Relaxed surfaces of MnCoAs (F-43m)

Miller indices refer to the conventional cell with roughly a = 5.5 Å. A slab's termination, or an adsorbate's site, needn't be the most stable one. Unless it was free, the lattice is the bulk crystal's, which may come from another functional.

A (111) slab (4 As, 4 Co and 4 Mn atoms, net moment 13.3 μB), relaxed in r2SCAN with the first 6 atoms held:
12
Lattice="3.9174 0 0 -1.9587 3.3925 0 0 0 25.4748" pbc="T T F"
As 1.959 1.131 10.339
Co 0 0 11.138
Mn 0 2.262 11.938
As 0 0 13.537
Co 0 2.262 14.337
Mn 1.959 1.131 15.136
As 0 2.262 7.36
Co 1.959 1.131 7.955
Mn 0 0 8.716
As 0 2.262 16.797
Co 1.959 1.131 17.467
Mn 0 0 18.336

A (110) slab (6 As, 6 Co and 6 Mn atoms, net moment 18.2 μB), relaxed in r2SCAN:
18
Lattice="3.9174 0 0 0 5.54 0 0 0 24.0734" pbc="T T F"
As 0 2.782 7.094
Mn 0 5.448 7.058
Co 1.959 1.454 7.204
Mn 1.959 2.78 9.089
Co 0 4.152 9.131
As 1.959 5.528 9.071
Mn 0 0.009 11.055
Co 1.959 1.391 11.055
As 0 2.771 11.071
As 1.959 0.001 13.002
Mn 1.959 2.779 13.019
Co 0 4.161 13.018
Co 1.959 1.382 14.943
Mn 0 0.01 14.984
As 0 2.758 15.002
Co 0 4.224 16.869
As 1.959 0.012 16.98
Mn 1.959 2.678 17.016

A (331) slab (9 As, 9 Co and 9 Mn atoms, net moment 28.4 μB), relaxed in r2SCAN with the first 9 atoms held:
27
Lattice="3.9174 0 0 1.9587 8.5377 0 0 0 25.0831" pbc="T T F"
As 3.917 3.595 10.953
Co 1.959 2.247 11.271
Mn 3.917 0.899 11.588
As 1.959 6.74 12.224
Co 3.917 5.392 12.542
Mn 1.959 4.044 12.859
As 1.959 1.348 13.495
Co 0 0 13.813
Mn 3.917 7.19 14.13
As 3.917 2.506 7.244
Co 1.959 1.41 7.548
Mn 1.959 8.411 7.741
As 1.959 5.864 8.381
Co 3.917 4.481 8.674
Mn 1.959 3.172 9.038
As 1.959 0.427 9.676
Co 1.959 7.625 10.045
Mn 3.917 6.258 10.275
As 3.917 4.493 14.802
Co 1.959 3.143 15.069
Mn 3.917 1.799 15.406
As 1.959 7.566 16.075
Co 3.917 6.303 16.318
Mn 1.959 4.868 16.842
As 1.959 2.274 17.347
Co 3.917 0.914 17.534
Mn 3.917 8.088 17.893

A (100) slab (4 As, 4 Co and 4 Mn atoms, net moment 14.5 μB), relaxed in r2SCAN with the first 6 atoms held:
12
Lattice="3.9174 0 0 0 3.9174 0 0 0 23.975" pbc="T T F"
Co 1.959 0 9.91
Mn 0 0 11.295
As 1.959 1.959 11.295
Co 0 1.959 12.68
As 0 0 14.065
Mn 1.959 1.959 14.065
Co 0 1.959 7.14
As 0 0 8.459
Mn 1.959 1.959 8.469
Co 1.959 0 15.417
As 1.959 1.959 16.83
Mn 0 0 16.921
